Relaxed point defects in LiC (Cmce)

Each is one defect in a periodic cell, named by the atoms that it adds and removes. Nearby atoms may have rearranged, and its site needn't be the most stable one. Unless it was free, the lattice is the bulk crystal's, which may come from another functional.

One Li vacancy (C32Li31, charge -1), loosely relaxed in r2SCAN:
63
Lattice="5.3291 -6.043 -5.8249 5.3291 6.043 -5.8249 5.3291 -6.043 5.8249" pbc="T T T"
C 10.645 -2.513 -9.132
C 8.003 -0.485 -8.374
Li 6.698 -1.889 -7.276
Li 9.345 -1.859 -7.308
Li 11.988 -1.895 -7.275
Li 6.662 1.145 -7.282
Li 9.327 1.162 -7.274
C 8.056 -3.48 -6.265
C 13.314 -3.505 -6.209
C 10.678 -0.477 -6.217
C 7.976 2.522 -6.182
C 5.117 -5.642 -5.508
C 10.688 -5.514 -5.46
C 8.068 -2.479 -5.52
C 5.324 0.495 -5.45
Li 9.344 -7.175 -4.371
Li 11.992 -7.168 -4.373
Li 14.642 -7.175 -4.372
Li 6.662 -7.085 -4.373
Li 4.147 -4.158 -4.375
Li 9.177 -4.157 -4.37
Li 11.992 -4.135 -4.372
Li 6.663 -1.281 -4.373
Li 9.333 -1.131 -4.405
Li 6.663 1.877 -4.372
Li 3.995 -1.132 -4.34
C 10.681 -8.572 -3.291
C 13.293 -5.513 -3.284
C 10.655 -2.517 -3.306
C 8.001 0.496 -3.296
C 8.21 -5.641 -3.234
C 5.259 -2.477 -3.224
C 7.98 -0.512 -2.552
C 5.355 2.522 -2.564
C 7.955 -6.616 -2.492
C 5.274 -3.481 -2.48
C 10.673 -3.503 -2.536
C 2.654 -0.477 -2.529
Li 6.675 -4.887 -1.59
Li 9.345 -4.902 -1.467
Li 6.63 -1.89 -1.469
Li 9.32 -1.895 -1.481
Li 11.998 -1.892 -1.468
Li 6.666 1.144 -1.463
Li 9.314 1.14 -1.454
Li 4.003 1.162 -1.47
Li 9.339 -7.94 -1.439
Li 3.986 -1.859 -1.438
Li 1.322 1.155 -1.332
C 10.68 -6.555 -0.369
C 8.002 -3.518 -0.396
C 10.705 -0.574 -0.428
C 5.327 -0.484 -0.37
C 7.999 -8.56 0.387
C 5.337 -5.529 0.373
C 2.68 -2.513 0.387
C 7.974 -2.529 0.371
Li 9.326 -4.159 1.445
Li 6.663 -7.171 1.452
Li 4.001 -4.159 1.459
Li 6.663 -4.157 1.453
C 7.989 -5.53 2.531
C 5.329 -3.519 3.301

One C vacancy (C31Li32, charge +2), loosely relaxed in r2SCAN:
63
Lattice="5.3291 -6.043 -5.8249 5.3291 6.043 -5.8249 5.3291 -6.043 5.8249" pbc="T T T"
Li 9.224 -1.394 -10.05
C 8.025 -0.485 -8.365
Li 11.971 -1.905 -7.368
Li 6.649 1.166 -7.26
Li 9.314 -1.927 -7.205
Li 9.327 1.292 -7.188
C 10.665 -0.52 -6.258
C 7.874 -3.584 -6.159
C 13.347 -3.523 -6.242
C 8.016 2.827 -6.089
C 10.693 -5.527 -5.517
C 5.291 0.443 -5.483
C 7.105 3.464 -5.458
C 7.994 -2.567 -5.437
C 6.046 4.077 -4.792
Li 9.458 -4.183 -4.483
Li 6.614 -1.12 -4.453
Li 9.275 -7.236 -4.448
Li 11.944 -7.16 -4.373
Li 11.999 -4.195 -4.413
Li 9.332 -1.134 -4.42
Li 6.633 1.64 -4.397
Li 6.526 -6.096 -4.249
Li 3.85 -3.907 -4.196
C 5.61 3.391 -3.658
Li 7.359 -3.477 -3.605
C 10.598 -8.594 -3.355
C 13.439 -5.514 -3.276
C 5.345 -2.524 -3.297
C 10.616 -2.512 -3.313
C 7.967 0.412 -3.312
C 8.16 -5.43 -3.206
C 5.18 2.729 -2.659
C 8.041 -6.51 -2.58
C 5.414 -3.56 -2.59
C 10.667 -3.513 -2.558
C 2.631 -0.519 -2.57
C 8.026 -0.571 -2.537
Li 12.166 -2.109 -1.765
Li 9.14 1.302 -1.713
Li 3.986 1.239 -1.558
Li 9.325 -7.923 -1.498
Li 11.981 -7.924 -1.498
Li 9.261 -2.051 -1.458
Li 4.018 -1.887 -1.486
Li 6.582 1.227 -1.508
Li 6.668 -4.967 -1.404
Li 9.361 -4.901 -1.436
Li 6.613 -1.843 -1.385
C 10.657 -6.578 -0.437
C 7.949 -3.524 -0.407
C 5.259 -0.488 -0.431
C 5.292 -5.567 0.324
C 7.988 -8.582 0.357
C 7.941 -2.545 0.374
Li 3.969 -4.183 1.347
Li 6.637 -7.175 1.374
Li 9.311 -7.157 1.426
Li 6.62 -4.181 1.387
Li 9.304 -4.219 1.42
C 7.957 -5.574 2.485
C 5.302 -3.538 3.241
Li 6.775 -4.763 4.124

One C vacancy (C31Li32, charge +1, atomic moments summing to 0.3 μB), loosely relaxed in r2SCAN:
63
Lattice="5.3291 -6.043 -5.8249 5.3291 6.043 -5.8249 5.3291 -6.043 5.8249" pbc="T T T"
Li 9.32 -1.247 -10.187
C 8.023 -0.468 -8.368
C 10.518 -3.398 -8.337
Li 11.96 -1.905 -7.34
Li 6.638 1.166 -7.256
Li 9.315 -1.906 -7.222
Li 9.33 1.352 -7.193
C 10.668 -0.485 -6.254
C 7.89 -3.515 -6.169
C 13.371 -3.49 -6.217
C 8.086 2.889 -6.074
C 10.69 -5.511 -5.47
C 8.007 -2.488 -5.457
C 5.287 0.435 -5.472
C 7.104 3.355 -5.397
Li 6.67 -6.357 -4.676
C 5.988 3.831 -4.74
Li 9.364 -7.241 -4.446
Li 12.006 -7.154 -4.371
Li 12.019 -4.153 -4.384
Li 9.406 -4.13 -4.424
Li 6.654 -1.103 -4.409
Li 9.332 -1.106 -4.392
Li 6.594 1.592 -4.317
Li 6.927 -3.786 -4.113
C 5.589 3.259 -3.55
C 10.635 -8.572 -3.347
C 8.027 -5.468 -3.322
C 13.433 -5.487 -3.266
C 5.331 -2.462 -3.303
C 10.64 -2.492 -3.292
C 7.992 0.452 -3.269
C 8.004 -6.531 -2.654
C 5.373 -3.481 -2.574
C 10.67 -3.498 -2.544
C 2.609 -0.483 -2.526
C 8.069 -0.524 -2.487
Li 12.157 -2.065 -1.701
Li 9.306 -7.926 -1.523
Li 11.986 -7.908 -1.509
Li 6.643 -4.923 -1.474
Li 9.311 -4.912 -1.481
Li 9.262 -2.02 -1.465
Li 4.034 -1.851 -1.488
Li 3.967 1.23 -1.486
Li 6.628 1.233 -1.452
Li 9.259 1.227 -1.549
Li 6.65 -1.848 -1.421
C 10.636 -6.564 -0.451
C 7.948 -3.532 -0.392
C 5.294 -0.468 -0.394
C 5.289 -5.534 0.33
C 7.979 -8.538 0.37
C 7.977 -2.538 0.369
Li 6.642 -7.142 1.398
Li 9.296 -7.135 1.441
Li 3.962 -4.164 1.398
Li 6.631 -4.162 1.404
Li 9.308 -4.189 1.443
Li 9.276 -10.053 1.507
C 7.956 -5.542 2.522
C 5.305 -3.521 3.242
Li 6.703 -4.785 4.234

One interstitial C atom (C33Li32, charge +2), loosely relaxed in r2SCAN:
65
Lattice="5.3291 -6.043 -5.8249 5.3291 6.043 -5.8249 5.3291 -6.043 5.8249" pbc="T T T"
C 10.677 -2.471 -9.101
C 8.003 -0.516 -8.391
Li 9.609 0.804 -7.707
Li 9.264 -1.965 -7.312
Li 6.681 -1.927 -7.277
Li 11.979 -1.77 -7.206
Li 6.663 4.198 -7.237
C 13.351 -3.479 -6.413
C 8.018 -3.595 -6.245
C 10.786 -0.347 -6.123
C 10.7 -5.552 -5.491
C 5.325 -5.548 -5.461
C 7.986 -2.624 -5.457
C 9.936 0.349 -5.519
C 5.251 0.527 -5.457
C 8.399 2.27 -5.278
C 8.89 1.023 -4.858
Li 6.219 2.171 -4.687
Li 9.436 -7.181 -4.497
Li 6.629 -7.123 -4.469
Li 11.996 -7.194 -4.401
Li 14.63 -7.198 -4.429
Li 9.353 -4.25 -4.379
Li 6.68 -4.206 -4.375
Li 12.013 -4.172 -4.418
Li 9.344 -1.481 -4.38
Li 6.659 -1.209 -4.406
Li 4 -1.171 -4.342
C 8.367 0.39 -3.698
C 10.656 -8.537 -3.268
C 8.038 -5.661 -3.299
C 13.321 -5.558 -3.324
C 5.335 -2.556 -3.285
C 10.69 -2.602 -3.285
C 8.087 -6.75 -2.679
C 8.002 -0.318 -2.726
C 5.35 -3.583 -2.57
C 2.651 -0.537 -2.562
C 5.371 2.527 -2.581
C 10.75 -3.567 -2.491
Li 11.923 -5.092 -1.554
Li 6.674 -1.801 -1.553
Li 6.775 -4.916 -1.543
Li 9.337 -4.905 -1.466
Li 4.018 -1.89 -1.487
Li 9.353 -1.88 -1.473
Li 3.988 1.084 -1.515
Li 6.631 1.1 -1.485
Li 9.389 1.064 -1.466
Li 9.472 -7.882 -1.32
C 7.957 -3.526 -0.441
C 5.333 -0.495 -0.436
C 10.618 -0.498 -0.397
C 10.717 -6.544 -0.328
C 8.015 -8.635 0.298
C 2.559 -2.651 0.312
C 7.964 -2.526 0.314
Li 9.335 -10.177 1.382
Li 6.713 -7.278 1.447
Li 6.516 -4.149 1.441
Li 9.137 -4.199 1.454
C 7.873 -5.598 2.492
Li 3.033 -3.005 2.762
C 5.294 -3.499 3.307
Li 6.65 -4.916 4.336

One interstitial C atom (C33Li32, charge +4), loosely relaxed in r2SCAN:
65
Lattice="5.3291 -6.043 -5.8249 5.3291 6.043 -5.8249 5.3291 -6.043 5.8249" pbc="T T T"
Li 9.428 -1.07 -10.22
C 10.583 -2.504 -9.05
C 7.582 -0.403 -8.1
Li 12.084 -1.718 -7.369
Li 9.373 1.239 -7.133
C 7.016 -1.14 -7.034
C 7.601 -2.292 -6.483
C 5.95 -0.511 -6.363
Li 10.217 -2.587 -6.269
C 13.225 -3.47 -6.166
C 7.948 2.598 -6.157
C 10.707 -0.517 -6.127
C 8.138 -3.283 -5.949
C 5.313 -5.485 -5.444
C 10.698 -5.532 -5.41
Li 11.909 -7.183 -4.41
Li 6.661 -7.076 -4.365
Li 11.944 -4.108 -4.355
Li 9.316 -7.177 -4.305
Li 9.271 -4.296 -4.328
Li 6.576 -4.174 -4.258
Li 9.393 -0.841 -4.204
Li 6.828 2.176 -4.12
Li 6.402 -0.921 -3.997
C 10.465 -2.508 -3.456
C 7.893 0.529 -3.259
C 10.776 -8.516 -3.196
C 7.922 -5.514 -3.24
C 5.269 -2.491 -3.245
C 13.298 -5.627 -3.141
Li 2.929 3.008 -2.91
C 10.605 -3.392 -2.581
C 8.148 -6.478 -2.474
C 5.256 -3.5 -2.503
C 7.94 -0.476 -2.507
C 2.594 -0.356 -2.504
C 5.225 2.527 -2.479
Li 9.202 -4.711 -1.555
Li 11.919 -4.513 -1.458
Li 9.3 -8.002 -1.442
Li 6.632 -4.852 -1.416
Li 3.96 -1.862 -1.397
Li 6.632 -1.92 -1.385
Li 9.279 -1.838 -1.422
Li 11.944 -1.78 -1.434
Li 4.077 0.983 -1.388
Li 6.657 1.139 -1.394
Li 9.231 1.168 -1.427
C 10.597 -0.446 -0.367
C 7.996 -3.436 -0.276
C 5.315 -0.506 -0.316
C 10.487 -5.871 0.144
C 7.952 -8.523 0.429
C 5.279 -5.511 0.374
C 2.637 -2.453 0.431
C 8.03 -2.559 0.62
Li 9.387 -4.373 1.27
Li 6.53 -4.143 1.412
Li 9.299 -10.19 1.473
Li 6.635 -7.125 1.482
Li 3.978 -4.114 1.463
Li 9.148 -7.249 1.642
C 7.966 -5.295 2.723
C 5.21 -3.512 3.292
Li 6.453 -4.903 4.373

One interstitial C atom (C33Li32, charge -2), loosely relaxed in r2SCAN:
65
Lattice="5.3291 -6.043 -5.8249 5.3291 6.043 -5.8249 5.3291 -6.043 5.8249" pbc="T T T"
Li 9.327 -1.124 -10.183
C 10.661 -2.533 -9.126
C 7.997 -0.541 -8.322
Li 12.03 -1.951 -7.294
Li 6.649 -1.878 -7.218
Li 9.345 -1.878 -7.22
Li 6.823 1.001 -6.88
Li 9.167 1 -6.876
C 8 -3.595 -6.273
C 7.995 2.835 -6.307
C 13.326 -3.564 -6.221
C 10.853 -0.567 -6.213
C 5.056 0.461 -5.505
C 5.331 -5.533 -5.411
C 10.656 -5.534 -5.411
C 7.994 -2.689 -5.409
C 7.994 0.465 -5.041
Li 6.613 1.943 -4.535
Li 11.991 -7.168 -4.36
Li 6.7 -1.201 -4.416
Li 9.29 -1.2 -4.417
Li 6.663 -7.122 -4.347
Li 9.326 -7.122 -4.346
Li 3.993 -4.183 -4.299
Li 11.996 -4.182 -4.299
Li 6.66 -4.148 -4.316
Li 9.327 -4.148 -4.318
C 7.995 0.194 -3.766
C 10.66 -8.576 -3.3
C 5.249 -2.558 -3.298
C 10.744 -2.557 -3.297
C 13.321 -5.578 -3.242
C 7.994 -5.534 -3.239
C 2.669 -0.469 -2.607
C 5.369 2.488 -2.578
C 7.996 -6.569 -2.536
C 5.361 -3.52 -2.503
C 10.632 -3.521 -2.505
C 7.999 -0.367 -2.538
Li 6.696 -1.734 -1.591
Li 9.298 -1.739 -1.593
Li 9.292 -7.993 -1.469
Li 6.667 -4.857 -1.465
Li 9.323 -4.856 -1.466
Li 4.004 -1.847 -1.505
Li 11.989 -1.846 -1.506
Li 6.725 1.009 -1.483
Li 9.268 1.008 -1.48
Li 4.025 1.114 -1.503
C 10.468 -6.609 -0.389
C 7.997 -3.422 -0.428
C 5.291 -0.468 -0.37
C 10.703 -0.467 -0.369
C 5.603 -5.583 0.322
C 7.994 -8.647 0.406
C 7.994 -2.461 0.373
C 2.667 -2.303 0.383
Li 4.046 -4.099 1.298
Li 6.701 -4.127 1.412
Li 9.288 -4.127 1.41
Li 6.686 -7.23 1.452
Li 9.306 -7.231 1.451
C 7.996 -5.489 2.5
C 5.297 -3.553 3.25
Li 6.64 -4.93 4.323

One interstitial C atom (C33Li32, charge +3, atomic moments summing to 0.5 μB), loosely relaxed in r2SCAN:
65
Lattice="5.3291 -6.043 -5.8249 5.3291 6.043 -5.8249 5.3291 -6.043 5.8249" pbc="T T T"
Li 9.378 -1.076 -10.203
C 10.566 -2.516 -9.064
Li 8.07 -3.025 -8.673
C 7.622 -0.382 -8.011
Li 12.11 -1.767 -7.357
Li 9.344 1.224 -7.183
C 7.115 -1.061 -6.873
Li 10.142 -2.579 -6.354
C 7.652 -2.271 -6.4
C 13.254 -3.482 -6.17
C 6.049 -0.417 -6.212
C 7.969 2.618 -6.179
C 10.712 -0.547 -6.144
C 8.127 -3.367 -6.036
C 5.194 0.261 -5.602
C 5.293 -5.512 -5.421
C 10.679 -5.521 -5.434
Li 11.893 -7.162 -4.396
Li 6.645 -7.097 -4.351
Li 9.315 -7.176 -4.329
Li 9.277 -4.279 -4.339
Li 3.959 -4.179 -4.326
Li 6.587 -4.161 -4.299
Li 11.952 -4.147 -4.348
Li 9.387 -0.868 -4.22
Li 6.788 2.112 -4.201
Li 6.362 -0.837 -3.936
C 10.49 -2.501 -3.418
C 10.697 -8.556 -3.294
C 7.936 -5.508 -3.252
C 5.271 -2.473 -3.246
C 7.934 0.545 -3.248
C 13.277 -5.664 -3.125
C 10.599 -3.414 -2.568
C 8.109 -6.489 -2.494
C 5.274 -3.493 -2.521
C 7.962 -0.467 -2.505
C 2.591 -0.371 -2.521
C 5.222 2.512 -2.497
Li 9.364 -7.99 -1.481
Li 9.221 -4.764 -1.507
Li 6.63 -4.861 -1.443
Li 11.933 -4.525 -1.449
Li 6.636 -1.914 -1.381
Li 3.959 -1.849 -1.424
Li 9.28 -1.849 -1.417
Li 11.942 -1.78 -1.444
Li 4.022 1.012 -1.369
Li 6.661 1.15 -1.403
Li 9.275 1.186 -1.428
C 10.6 -0.46 -0.36
C 7.977 -3.447 -0.292
C 5.321 -0.489 -0.349
C 5.263 -5.532 0.34
C 7.961 -8.538 0.427
C 2.619 -2.441 0.418
C 7.997 -2.559 0.593
Li 9.364 -4.324 1.307
Li 6.517 -4.169 1.377
Li 3.991 -4.092 1.45
Li 6.635 -7.149 1.475
Li 9.163 -7.219 1.582
C 7.948 -5.321 2.689
C 5.309 -3.518 3.279
Li 6.495 -4.887 4.427

One interstitial C atom (C33Li32, charge +1, atomic moments summing to 0.4 μB), loosely relaxed in r2SCAN:
65
Lattice="5.3291 -6.043 -5.8249 5.3291 6.043 -5.8249 5.3291 -6.043 5.8249" pbc="T T T"
C 10.673 -2.444 -9.112
C 7.98 -0.51 -8.392
Li 9.638 0.766 -7.703
Li 9.304 -1.953 -7.315
Li 6.683 -1.918 -7.266
Li 11.934 -1.773 -7.215
Li 6.664 4.186 -7.225
C 13.366 -3.482 -6.432
C 8.017 -3.596 -6.237
C 10.742 -0.388 -6.124
C 5.326 -5.548 -5.453
C 10.705 -5.547 -5.5
C 7.972 -2.622 -5.455
C 9.905 0.344 -5.515
C 5.271 0.552 -5.454
C 8.371 2.253 -5.247
C 8.866 1.007 -4.827
Li 6.193 2.255 -4.729
Li 9.434 -7.193 -4.516
Li 6.607 -7.121 -4.454
Li 11.995 -7.188 -4.402
Li 14.649 -7.199 -4.421
Li 9.367 -4.25 -4.372
Li 6.671 -4.204 -4.361
Li 12.006 -4.161 -4.428
Li 9.373 -1.487 -4.41
Li 6.659 -1.196 -4.398
Li 4.014 -1.174 -4.348
C 8.38 0.348 -3.665
C 10.661 -8.533 -3.264
C 8.048 -5.657 -3.294
C 13.305 -5.551 -3.322
C 5.331 -2.562 -3.288
C 10.711 -2.588 -3.279
C 8.093 -6.754 -2.689
C 8.035 -0.383 -2.701
C 5.339 -3.583 -2.56
C 2.662 -0.533 -2.573
C 5.38 2.55 -2.582
C 10.735 -3.567 -2.498
Li 11.914 -5.082 -1.552
Li 6.674 -1.817 -1.555
Li 6.748 -4.942 -1.533
Li 9.345 -4.895 -1.453
Li 4.018 -1.895 -1.478
Li 9.364 -1.871 -1.478
Li 4.012 1.112 -1.519
Li 6.63 1.101 -1.526
Li 9.402 1.055 -1.47
Li 9.476 -7.871 -1.33
C 7.932 -3.538 -0.426
C 5.342 -0.492 -0.445
C 10.634 -0.498 -0.395
C 10.705 -6.528 -0.324
C 8.03 -8.642 0.283
C 2.596 -2.645 0.299
C 7.955 -2.531 0.318
Li 9.34 -10.179 1.388
Li 6.695 -7.279 1.422
Li 6.5 -4.162 1.433
Li 9.164 -4.19 1.471
C 7.87 -5.594 2.483
Li 2.997 -2.999 2.758
C 5.305 -3.496 3.31
Li 6.653 -4.921 4.341

One interstitial C atom (C33Li32, charge -1, atomic moments summing to 0.5 μB), loosely relaxed in r2SCAN:
65
Lattice="5.3291 -6.043 -5.8249 5.3291 6.043 -5.8249 5.3291 -6.043 5.8249" pbc="T T T"
Li 9.325 -1.128 -10.174
C 10.677 -2.543 -9.128
C 7.997 -0.535 -8.325
Li 6.654 -1.903 -7.264
Li 9.341 -1.905 -7.266
Li 12.021 -1.932 -7.284
Li 6.75 1.109 -7.08
Li 9.21 1.083 -7.035
C 7.999 -3.623 -6.299
C 7.987 2.822 -6.342
C 13.327 -3.536 -6.19
C 10.775 -0.555 -6.208
C 5.149 0.492 -5.523
C 5.327 -5.541 -5.408
C 10.66 -5.541 -5.41
C 7.993 -2.716 -5.439
C 8.008 0.46 -4.839
Li 6.628 2.013 -4.579
Li 6.686 -1.253 -4.498
Li 9.309 -1.257 -4.501
Li 11.993 -7.171 -4.351
Li 6.67 -7.121 -4.35
Li 9.32 -7.12 -4.35
Li 3.992 -4.177 -4.299
Li 6.664 -4.166 -4.328
Li 9.324 -4.168 -4.332
Li 11.998 -4.177 -4.305
C 7.999 0.11 -3.58
C 10.644 -8.584 -3.302
C 5.288 -2.54 -3.291
C 10.699 -2.54 -3.29
C 13.32 -5.565 -3.236
C 7.994 -5.541 -3.241
C 2.667 -0.466 -2.619
C 5.4 2.477 -2.582
C 7.996 -6.564 -2.52
C 5.338 -3.52 -2.513
C 10.656 -3.522 -2.515
C 7.995 -0.421 -2.374
Li 9.302 -7.975 -1.459
Li 6.665 -4.87 -1.47
Li 9.318 -4.871 -1.469
Li 4.002 -1.826 -1.521
Li 6.686 -1.828 -1.491
Li 9.303 -1.828 -1.491
Li 11.989 -1.821 -1.522
Li 4.026 1.101 -1.518
Li 6.723 1.055 -1.41
Li 9.27 1.055 -1.41
C 10.553 -6.595 -0.385
C 7.998 -3.458 -0.403
C 5.303 -0.472 -0.37
C 10.691 -0.471 -0.369
C 5.519 -5.554 0.305
C 2.666 -2.304 0.333
C 7.995 -8.601 0.414
C 7.994 -2.496 0.396
Li 4.038 -4.021 1.252
Li 6.672 -7.198 1.448
Li 9.321 -7.198 1.448
Li 6.687 -4.134 1.413
Li 9.306 -4.134 1.411
C 7.997 -5.492 2.48
C 5.268 -3.563 3.246
Li 6.639 -4.942 4.308

Li in place of one C atom (C31Li33, charge +3), loosely relaxed in r2SCAN:
64
Lattice="5.3291 -6.043 -5.8249 5.3291 6.043 -5.8249 5.3291 -6.043 5.8249" pbc="T T T"
C 10.493 -3.196 -8.51
C 8.096 -0.495 -8.361
Li 12.025 -2.005 -7.235
Li 9.28 -1.924 -7.194
Li 9.258 1.381 -7.124
C 10.691 -0.445 -6.372
C 13.336 -3.553 -6.197
C 7.959 2.886 -6.053
C 7.714 -3.777 -6.024
C 10.653 -5.531 -5.487
C 7.971 -2.655 -5.521
C 5.284 0.464 -5.452
C 7.071 3.579 -5.446
Li 7.25 -6.037 -5.246
C 6.039 4.26 -4.784
Li 14.523 -7.363 -4.451
Li 9.298 -1.15 -4.457
Li 11.982 -7.157 -4.382
Li 9.44 -4.177 -4.429
Li 12.012 -4.223 -4.393
Li 6.594 -1.129 -4.443
Li 6.61 1.709 -4.383
Li 9.43 -7.159 -4.266
Li 3.898 -3.939 -4.255
Li 7.13 -3.67 -3.799
C 5.587 3.531 -3.673
C 10.668 -8.553 -3.308
C 13.565 -5.555 -3.306
C 5.302 -2.551 -3.254
C 10.603 -2.533 -3.35
C 7.935 0.438 -3.331
C 7.986 -5.532 -3.244
Li 5.648 -6.301 -2.924
C 5.383 -3.604 -2.571
C 10.662 -3.541 -2.602
C 8 -0.565 -2.583
C 7.984 -6.554 -2.517
C 2.56 -0.471 -2.52
Li 12.123 -2.13 -1.789
Li 9.13 1.27 -1.7
Li 9.197 -2.087 -1.592
Li 3.997 1.274 -1.58
Li 11.969 -7.886 -1.496
Li 3.977 -1.858 -1.464
Li 6.608 1.176 -1.481
Li 9.328 -7.934 -1.433
Li 9.348 -4.928 -1.45
Li 11.952 -4.886 -1.423
Li 6.59 -1.829 -1.422
Li 6.735 -4.86 -1.301
C 10.657 -6.553 -0.412
C 8.017 -3.517 -0.401
C 5.213 -0.473 -0.425
C 5.277 -5.564 0.297
C 7.881 -2.513 0.329
C 7.99 -8.594 0.382
Li 6.628 -7.16 1.381
Li 3.946 -4.159 1.374
Li 6.613 -4.152 1.386
Li 9.29 -4.189 1.42
Li 9.295 -7.15 1.451
C 7.962 -5.555 2.502
C 5.242 -3.531 3.233
Li 6.688 -4.748 4.038

Li in place of one C atom (C31Li33, charge +2, atomic moments summing to 0.3 μB), loosely relaxed in r2SCAN:
64
Lattice="5.3291 -6.043 -5.8249 5.3291 6.043 -5.8249 5.3291 -6.043 5.8249" pbc="T T T"
Li 10.844 -0.274 -8.76
C 8.137 -0.495 -8.38
C 10.568 -3.398 -8.344
Li 9.292 -1.989 -7.225
Li 12.034 -2.011 -7.232
Li 9.262 1.453 -7.113
C 10.683 -0.433 -6.385
C 7.853 -3.587 -6.156
C 13.376 -3.519 -6.189
C 8.006 -2.545 -5.469
C 5.303 0.469 -5.459
C 10.67 -5.537 -5.447
C 7.008 3.546 -5.329
Li 7.003 -6.293 -5.218
Li 14.581 -7.095 -4.765
C 5.916 4.083 -4.654
Li 9.377 -7.269 -4.397
Li 12.008 -7.159 -4.366
Li 9.376 -4.174 -4.414
Li 12.019 -4.187 -4.394
Li 6.652 -1.114 -4.396
Li 9.317 -1.12 -4.428
Li 6.599 1.672 -4.3
Li 6.861 -3.842 -4.155
C 5.539 3.375 -3.515
C 10.686 -8.549 -3.328
C 7.885 -5.548 -3.34
C 13.562 -5.519 -3.288
C 5.312 -2.505 -3.263
C 10.632 -2.526 -3.336
C 7.99 0.465 -3.303
C 7.964 -6.545 -2.578
C 5.371 -3.56 -2.584
C 10.668 -3.54 -2.597
C 2.567 -0.467 -2.523
C 8.047 -0.524 -2.534
Li 12.143 -2.116 -1.757
Li 9.191 -2.091 -1.627
Li 9.245 1.221 -1.574
Li 9.328 -7.924 -1.474
Li 12 -7.896 -1.499
Li 9.316 -4.945 -1.467
Li 11.927 -4.942 -1.48
Li 4.003 -1.815 -1.479
Li 3.988 1.209 -1.512
Li 6.723 -4.833 -1.372
Li 6.623 -1.817 -1.442
Li 6.637 1.196 -1.447
C 10.666 -6.547 -0.421
C 7.996 -3.523 -0.395
C 5.262 -0.469 -0.403
C 2.676 -3.003 -0.133
C 5.273 -5.545 0.277
C 7.938 -2.489 0.305
C 7.985 -8.558 0.389
Li 6.641 -7.141 1.387
Li 3.961 -4.158 1.431
Li 9.305 -4.151 1.444
Li 6.631 -4.147 1.388
Li 9.273 -10.016 1.492
Li 9.3 -7.128 1.457
C 7.952 -5.537 2.511
C 5.257 -3.513 3.231
Li 6.69 -4.736 4.134

C in place of one Li atom (C33Li31, charge +1), loosely relaxed in r2SCAN:
64
Lattice="5.3291 -6.043 -5.8249 5.3291 6.043 -5.8249 5.3291 -6.043 5.8249" pbc="T T T"
C 10.627 -2.568 -9.134
C 7.997 -0.46 -8.426
Li 9.33 1.143 -7.362
Li 6.701 -1.888 -7.28
Li 9.31 -1.864 -7.324
Li 11.92 -1.911 -7.316
Li 6.693 1.14 -7.3
Li 6.681 4.224 -7.294
C 8.054 -3.478 -6.264
C 10.662 -0.45 -6.259
C 8.057 2.53 -6.275
C 13.305 -3.465 -6.246
C 8.087 -2.481 -5.51
C 10.579 -5.539 -5.424
C 5.343 0.465 -5.416
C 5.701 -5.587 -5.075
Li 6.66 -7.469 -4.388
Li 9.372 -7.215 -4.384
Li 11.988 -7.17 -4.399
Li 14.637 -7.207 -4.364
Li 9.239 -4.078 -4.406
Li 11.88 -4.126 -4.385
Li 6.694 -1.306 -4.355
Li 9.314 -1.097 -4.399
Li 6.674 1.815 -4.378
Li 3.963 -1.11 -4.317
C 6.253 -4.964 -3.923
C 5.736 -3.739 -3.445
C 10.677 -8.567 -3.298
C 7.286 -5.655 -3.257
C 13.314 -5.495 -3.343
C 10.639 -2.46 -3.25
C 8.012 0.497 -3.308
C 5.172 -2.675 -3.101
C 8.124 -6.363 -2.646
C 10.637 -3.473 -2.512
C 7.953 -0.49 -2.541
C 2.61 -0.443 -2.54
C 5.347 2.487 -2.545
Li 9.372 -7.817 -1.527
Li 6.639 -1.865 -1.469
Li 3.977 -1.787 -1.517
Li 6.643 1.114 -1.456
Li 3.984 1.156 -1.465
Li 9.304 1.171 -1.528
Li 9.465 -4.887 -1.42
Li 9.316 -1.748 -1.403
Li 1.354 1.196 -1.43
Li 6.979 -5.21 -1.069
C 8.028 -3.54 -0.382
C 5.312 -0.478 -0.374
C 10.711 -6.576 -0.347
C 10.63 -0.248 -0.21
C 7.95 -8.487 0.307
C 5.316 -5.498 0.329
C 2.676 -2.548 0.344
C 7.995 -2.514 0.334
Li 9.095 -10.067 1.411
Li 9.332 -4.176 1.445
Li 4.001 -4.147 1.443
Li 6.623 -7.143 1.467
Li 6.65 -4.097 1.482
C 7.97 -5.511 2.502
C 5.322 -3.505 3.306
